Relaxed structures: P63/mmc Mg(0001) on Pm-3m NbO(100)

15 cells of Mg(0001) on 7 of NbO(100), with [1-210] along [012]; the film is strained by +0.2% and −3.5% in the plane and +0.8% along its normal. The learned potential PET-MAD placed the film on the substrate, for up to three pairs of terminations. DFT then relaxed up to 6 Å on each side of the interface, with the rest of the substrate held and the rest of the film rigid, and the same atoms of each slab alone.

The interface (Mg75Nb63O63), relaxed in r2SCAN+rVV10:
201
Lattice="4.2084 8.4168 0 -12.6252 4.2084 0 0 0 38.4" pbc="T T F"
O -4.215 2.11 7.473
O -0.007 2.11 7.473
O -10.529 4.214 7.471
O -6.321 4.214 7.471
O -2.112 4.214 7.471
O 2.096 4.214 7.471
O -8.424 6.318 7.473
O -4.215 6.318 7.473
O -0.007 6.318 7.473
O -6.321 8.422 7.471
O -2.112 8.422 7.471
O 2.096 8.422 7.471
O -8.424 10.527 7.473
O -4.215 10.527 7.473
Nb -6.314 2.116 7.602
Nb -2.105 2.116 7.602
Nb -10.522 6.325 7.602
Nb -6.314 6.325 7.602
Nb -2.105 6.325 7.602
Nb 2.103 6.325 7.602
Nb -6.314 10.533 7.602
Nb -4.213 2.11 9.494
Nb -0.005 2.11 9.494
Nb -10.524 4.202 9.495
Nb -6.315 4.202 9.495
Nb -2.107 4.202 9.495
Nb 2.101 4.202 9.495
Nb -8.422 6.319 9.494
Nb -4.213 6.319 9.494
Nb -0.005 6.319 9.494
Nb -6.315 8.41 9.495
Nb -2.107 8.41 9.495
Nb 2.101 8.41 9.495
Nb -8.422 10.527 9.494
Nb -4.213 10.527 9.494
O -0.004 0.006 9.663
O -8.421 4.214 9.663
O -4.212 4.214 9.663
O -0.004 4.214 9.663
O -8.421 8.423 9.663
O -4.212 8.423 9.663
O -0.004 8.423 9.663
O -4.213 2.107 11.688
O -0.005 2.107 11.688
O -10.532 4.215 11.688
O -6.324 4.215 11.688
O -2.115 4.215 11.688
O 2.093 4.215 11.688
O -8.422 6.315 11.688
O -4.214 6.315 11.688
O -0.005 6.315 11.688
O -6.324 8.424 11.688
O -2.115 8.424 11.688
O 2.093 8.424 11.688
O -8.422 10.524 11.688
O -4.214 10.524 11.688
Nb -6.316 2.11 11.76
Nb -2.107 2.11 11.76
Nb -10.524 6.318 11.76
Nb -6.316 6.318 11.76
Nb -2.107 6.318 11.76
Nb 2.101 6.318 11.76
Nb -6.316 10.526 11.76
Nb -4.212 2.114 13.793
Nb -0.007 2.106 13.784
Nb -10.528 4.194 13.794
O -8.423 4.212 13.839
Nb -6.316 4.22 13.797
O -4.213 4.217 13.839
Nb -2.107 4.207 13.786
O -0.005 4.213 13.836
Nb 2.097 4.216 13.787
Nb -8.434 6.314 13.782
Nb -4.203 6.319 13.78
Nb -0.005 6.321 13.784
O -8.422 8.417 13.838
Nb -6.318 8.414 13.795
O -4.212 8.423 13.835
Nb -2.108 8.435 13.789
O -0.005 8.426 13.838
Nb 2.099 8.417 13.795
O 4.203 8.416 13.839
Nb -8.424 10.522 13.794
Nb -4.215 10.527 13.793
Nb -6.317 2.148 15.906
O -4.212 2.134 15.89
Nb -2.106 2.107 15.897
O -0.008 2.1 15.887
O -10.544 4.191 15.889
O -6.312 4.229 15.912
O -2.096 4.222 15.878
O 2.084 4.203 15.882
Nb -10.538 6.298 15.891
O -8.426 6.309 15.871
Nb -6.321 6.317 15.911
O -4.209 6.326 15.867
Nb -2.094 6.339 15.891
O 0 6.323 15.892
Nb 2.097 6.315 15.908
O -6.32 8.406 15.904
O -2.097 8.443 15.881
O 2.104 8.419 15.899
O -8.422 10.492 15.898
Nb -6.318 10.488 15.906
O -4.213 10.525 15.886
O -8.424 4.202 17.778
O -4.214 4.263 17.83
O -8.418 8.356 17.841
O -4.207 8.439 17.799
O -0.011 8.457 17.838
O -0.011 4.215 17.867
O -8.407 12.59 17.861
Nb 0.022 2.077 17.997
Nb -4.181 2.159 18.007
Nb -10.521 4.128 18
Nb -2.089 4.211 17.975
Nb 2.071 4.238 17.989
Nb -6.331 4.386 18.05
Nb -8.56 6.278 17.984
Nb -4.08 6.35 17.973
Nb -0.04 6.356 18.01
Nb -6.302 8.242 18.042
Nb 2.1 8.399 18.018
Nb -2.102 8.503 17.988
Nb -8.446 10.461 18.019
Nb -4.223 10.532 18.007
Mg -1.939 1.974 20.235
Mg -6.208 2.587 20.27
Mg -0.026 4.225 20.34
Mg -10.646 6.207 20.253
Mg -2.051 6.433 20.276
Mg 1.965 6.422 20.263
Mg -6.549 10.025 20.312
Mg -8.348 12.433 20.349
Mg -3.835 4.098 20.38
Mg -8.792 8.397 20.405
Mg -0.095 8.667 20.371
Mg -9.015 3.556 20.642
Mg -5.154 6.617 20.634
Mg -3.751 8.936 20.576
Mg -7.632 5.82 20.746
Mg -0.12 2.248 22.93
Mg -3.331 2.016 23.044
Mg -1.859 4.714 23.009
Mg 2.596 7.96 23.03
Mg -11.039 3.998 23.067
Mg -5.014 4.559 23.106
Mg 1.305 5.044 23.073
Mg -9.62 6.786 23.13
Mg -0.439 7.5 23.13
Mg -8.292 9.713 23.099
Mg -5.178 9.888 23.135
Mg -2.112 10.07 23.145
Mg -6.617 7.19 23.197
Mg -3.5 7.28 23.162
Mg -7.959 4.243 23.29
Mg -1.577 1.272 25.726
Mg -9.433 3.235 25.726
Mg -6.346 3.516 25.726
Mg -3.26 3.796 25.726
Mg -0.174 4.077 25.726
Mg -11.116 5.76 25.726
Mg -8.03 6.041 25.726
Mg -4.944 6.322 25.726
Mg -1.858 6.602 25.726
Mg 1.229 6.883 25.726
Mg -9.713 8.566 25.726
Mg -6.627 8.847 25.726
Mg -3.541 9.127 25.726
Mg -0.455 9.408 25.726
Mg -8.31 11.372 25.726
Mg -3.216 2.01 28.34
Mg -0.13 2.291 28.34
Mg -11.072 3.974 28.34
Mg -7.986 4.255 28.34
Mg -4.899 4.535 28.34
Mg -1.813 4.816 28.34
Mg 1.273 5.096 28.34
Mg -9.669 6.78 28.34
Mg -6.583 7.06 28.34
Mg -3.497 7.341 28.34
Mg -0.41 7.622 28.34
Mg 2.676 7.902 28.34
Mg -8.266 9.585 28.34
Mg -5.18 9.866 28.34
Mg -2.094 10.146 28.34
Mg -1.575 1.271 30.975
Mg -9.431 3.234 30.975
Mg -6.345 3.515 30.975
Mg -3.259 3.796 30.975
Mg -0.173 4.076 30.975
Mg -11.115 5.76 30.975
Mg -8.028 6.04 30.975
Mg -4.942 6.321 30.975
Mg -1.856 6.601 30.975
Mg 1.23 6.882 30.975
Mg -9.712 8.565 30.975
Mg -6.626 8.846 30.975
Mg -3.539 9.126 30.975
Mg -0.453 9.407 30.975
Mg -8.309 11.371 30.975

The strained slab of P63/mmc Mg(0001) alone (Mg75), relaxed in r2SCAN+rVV10:
75
Lattice="4.2084 8.4168 0 -12.6252 4.2084 0 0 0 24" pbc="T T F"
Mg -1.544 1.258 6.756
Mg -9.399 3.223 6.757
Mg -6.314 3.503 6.755
Mg -3.228 3.784 6.756
Mg -0.142 4.063 6.755
Mg -11.085 5.746 6.756
Mg -8.001 6.024 6.755
Mg -4.908 6.309 6.754
Mg -1.823 6.589 6.755
Mg 1.261 6.869 6.755
Mg -9.68 8.553 6.755
Mg -6.596 8.831 6.755
Mg -3.511 9.111 6.758
Mg -0.424 9.393 6.755
Mg -8.277 11.358 6.756
Mg -3.203 2.005 9.389
Mg -0.116 2.285 9.39
Mg -11.058 3.968 9.39
Mg -7.973 4.249 9.389
Mg -4.886 4.529 9.389
Mg -1.8 4.81 9.389
Mg 1.286 5.09 9.389
Mg -9.655 6.774 9.39
Mg -6.57 7.054 9.389
Mg -3.483 7.335 9.39
Mg -0.397 7.616 9.39
Mg 2.689 7.896 9.39
Mg -8.253 9.58 9.39
Mg -5.167 9.86 9.389
Mg -2.081 10.141 9.389
Mg -1.547 1.261 11.997
Mg -9.403 3.224 11.997
Mg -6.317 3.505 11.997
Mg -3.23 3.786 11.997
Mg -0.144 4.066 11.997
Mg -11.086 5.75 11.997
Mg -8 6.03 11.997
Mg -4.914 6.311 11.997
Mg -1.828 6.591 11.997
Mg 1.259 6.872 11.997
Mg -9.683 8.555 11.997
Mg -6.597 8.836 11.997
Mg -3.511 9.116 11.997
Mg -0.425 9.397 11.997
Mg -8.281 11.361 11.997
Mg -3.186 1.999 14.611
Mg -0.1 2.28 14.611
Mg -11.042 3.963 14.611
Mg -7.956 4.244 14.611
Mg -4.869 4.524 14.611
Mg -1.783 4.805 14.611
Mg 1.303 5.086 14.611
Mg -9.639 6.769 14.611
Mg -6.553 7.049 14.611
Mg -3.467 7.33 14.611
Mg -0.381 7.611 14.611
Mg 2.706 7.891 14.611
Mg -8.236 9.575 14.611
Mg -5.15 9.855 14.611
Mg -2.064 10.136 14.611
Mg -1.546 1.26 17.246
Mg -9.401 3.224 17.246
Mg -6.315 3.504 17.246
Mg -3.229 3.785 17.246
Mg -0.143 4.065 17.246
Mg -11.085 5.749 17.246
Mg -7.998 6.029 17.246
Mg -4.912 6.31 17.246
Mg -1.826 6.59 17.246
Mg 1.26 6.871 17.246
Mg -9.682 8.554 17.246
Mg -6.596 8.835 17.246
Mg -3.51 9.115 17.246
Mg -0.423 9.396 17.246
Mg -8.279 11.36 17.246

The interface (Mg75Nb63O63), relaxed in r2SCAN+rVV10:
201
Lattice="4.2084 8.4168 0 -12.6252 4.2084 0 0 0 38.4" pbc="T T F"
O -0.009 0.013 7.262
O -8.425 4.221 7.262
O -4.217 4.221 7.262
O -0.009 4.221 7.262
O -8.425 8.43 7.262
O -4.217 8.43 7.262
O -0.009 8.43 7.262
Nb -4.215 2.119 7.823
Nb -0.006 2.119 7.823
Nb -10.534 4.194 7.823
Nb -6.326 4.194 7.823
Nb -2.117 4.194 7.823
Nb 2.091 4.194 7.823
Nb -8.423 6.328 7.823
Nb -4.215 6.328 7.823
Nb -0.006 6.328 7.823
Nb -6.326 8.402 7.823
Nb -2.117 8.402 7.823
Nb 2.091 8.402 7.823
Nb -8.423 10.536 7.823
Nb -4.215 10.536 7.823
Nb -6.314 2.11 9.712
Nb -2.106 2.11 9.712
Nb -10.523 6.318 9.712
Nb -6.314 6.318 9.712
Nb -2.106 6.318 9.712
Nb 2.103 6.318 9.712
Nb -6.314 10.527 9.712
O -4.211 2.092 9.875
O -0.003 2.092 9.875
O -10.533 4.212 9.876
O -6.324 4.212 9.876
O -2.116 4.212 9.876
O 2.093 4.212 9.876
O -8.42 6.3 9.875
O -4.211 6.3 9.875
O -0.003 6.3 9.875
O -6.324 8.421 9.876
O -2.116 8.421 9.876
O 2.093 8.421 9.876
O -8.42 10.509 9.875
O -4.211 10.509 9.875
O -0.003 0.001 11.973
Nb -4.209 2.104 12.001
Nb 0 2.104 12.001
Nb -10.523 4.193 12.001
O -8.42 4.209 11.973
Nb -6.314 4.193 12.001
O -4.211 4.209 11.973
Nb -2.106 4.193 12.001
O -0.003 4.209 11.973
Nb -8.417 6.312 12.001
Nb -4.209 6.312 12.001
Nb 0 6.312 12.001
Nb -10.523 8.402 12.001
O -8.42 8.418 11.973
Nb -6.314 8.402 12.001
O -4.211 8.418 11.973
Nb -2.106 8.402 12.001
O -0.003 8.418 11.973
Nb 2.103 8.402 12.001
Nb -8.417 10.521 12.001
Nb -4.209 10.521 12.001
Nb -6.31 2.107 14.032
Nb -2.109 2.108 14.035
Nb -10.519 6.312 14.037
Nb -6.315 6.307 14.028
Nb -2.111 6.302 14.038
Nb 2.103 6.3 14.033
Nb -6.318 10.509 14.033
O -4.211 2.1 14.11
O -0.001 2.115 14.09
O -10.522 4.203 14.084
O -6.309 4.207 14.11
O -2.108 4.204 14.116
O 2.101 4.202 14.114
O -8.417 6.311 14.111
O -4.213 6.298 14.113
O -0.003 6.284 14.091
O -6.321 8.408 14.11
O -2.106 8.413 14.084
O 2.1 8.412 14.08
O -8.418 10.51 14.104
O -4.21 10.512 14.081
O -8.41 4.21 16.116
O -4.219 8.404 16.115
O -0.006 8.409 16.111
O -8.416 12.621 16.111
Nb 0.003 2.088 16.216
Nb -10.517 4.22 16.206
O -4.211 4.2 16.165
O -0.004 4.201 16.16
Nb -0.015 6.315 16.216
O -8.419 8.414 16.16
Nb -2.112 8.389 16.206
Nb 2.101 8.412 16.193
Nb -8.424 10.519 16.245
Nb -4.209 10.516 16.196
Nb -4.207 2.095 16.255
Nb -6.313 4.199 16.259
Nb -2.119 4.202 16.257
Nb -8.423 6.309 16.262
Nb -4.208 6.305 16.263
Nb -10.513 8.409 16.25
Nb -6.317 8.419 16.258
Nb -2.144 2.031 18.21
O -10.507 4.205 18.248
Nb -10.489 6.253 18.228
Nb -6.32 6.317 18.229
Nb -2.145 6.364 18.227
Nb 2.128 6.364 18.197
O -2.112 8.407 18.246
O 2.098 8.409 18.237
Nb -6.266 10.539 18.171
O -4.203 10.506 18.239
Nb -2.141 10.488 18.174
O -4.23 2.002 18.337
O -0.004 2.254 18.268
O -6.303 4.185 18.333
O -0.004 6.144 18.272
O -8.412 6.296 18.345
O -4.225 6.331 18.346
O -6.337 8.44 18.335
O -8.402 10.623 18.314
O -2.028 4.191 18.377
O 2.014 4.215 18.368
Mg -0.002 4.195 19.099
Mg -0.188 9.788 20.439
Mg -8.283 11.352 20.351
Mg -6.208 3.941 20.497
Mg -6.48 8.75 20.52
Mg -2.735 4.035 20.604
Mg -8.2 6.179 20.556
Mg -4.446 6.484 20.55
Mg -9.885 8.641 20.616
Mg -9.498 3.314 20.829
Mg -3.29 9.396 20.828
Mg -1.402 1.408 21.093
Mg -1.512 6.798 21.12
Mg 1.437 7.106 21.056
Mg -11.112 5.916 21.155
Mg -4.72 4.697 23.211
Mg -8.151 9.724 23.183
Mg -7.88 4.404 23.253
Mg -6.445 7.173 23.303
Mg -3.084 2.204 23.442
Mg 1.369 5.239 23.405
Mg -3.36 7.518 23.425
Mg -5.06 9.994 23.397
Mg -1.937 10.35 23.392
Mg -0.013 2.506 23.531
Mg -10.961 4.091 23.467
Mg -1.678 4.979 23.478
Mg -9.515 6.961 23.457
Mg -0.228 7.874 23.479
Mg 2.863 8.051 23.506
Mg -1.436 1.446 26.018
Mg -9.292 3.41 26.018
Mg -6.206 3.691 26.018
Mg -3.12 3.971 26.018
Mg -0.033 4.252 26.018
Mg -10.975 5.935 26.018
Mg -7.889 6.216 26.018
Mg -4.803 6.497 26.018
Mg -1.717 6.777 26.018
Mg 1.369 7.058 26.018
Mg -9.572 8.741 26.018
Mg -6.486 9.022 26.018
Mg -3.4 9.302 26.018
Mg -0.314 9.583 26.018
Mg -8.17 11.547 26.018
Mg -3.075 2.185 28.633
Mg 0.011 2.466 28.633
Mg -10.931 4.149 28.633
Mg -7.845 4.43 28.633
Mg -4.759 4.71 28.633
Mg -1.672 4.991 28.633
Mg 1.414 5.271 28.633
Mg -9.528 6.955 28.633
Mg -6.442 7.235 28.633
Mg -3.356 7.516 28.633
Mg -0.27 7.796 28.633
Mg 2.817 8.077 28.633
Mg -8.125 9.76 28.633
Mg -5.039 10.041 28.633
Mg -1.953 10.322 28.633
Mg -1.435 1.445 31.267
Mg -9.29 3.409 31.267
Mg -6.204 3.69 31.267
Mg -3.118 3.971 31.267
Mg -0.032 4.251 31.267
Mg -10.974 5.934 31.267
Mg -7.888 6.215 31.267
Mg -4.801 6.496 31.267
Mg -1.715 6.776 31.267
Mg 1.371 7.057 31.267
Mg -9.571 8.74 31.267
Mg -6.485 9.021 31.267
Mg -3.399 9.301 31.267
Mg -0.312 9.582 31.267
Mg -8.168 11.546 31.267
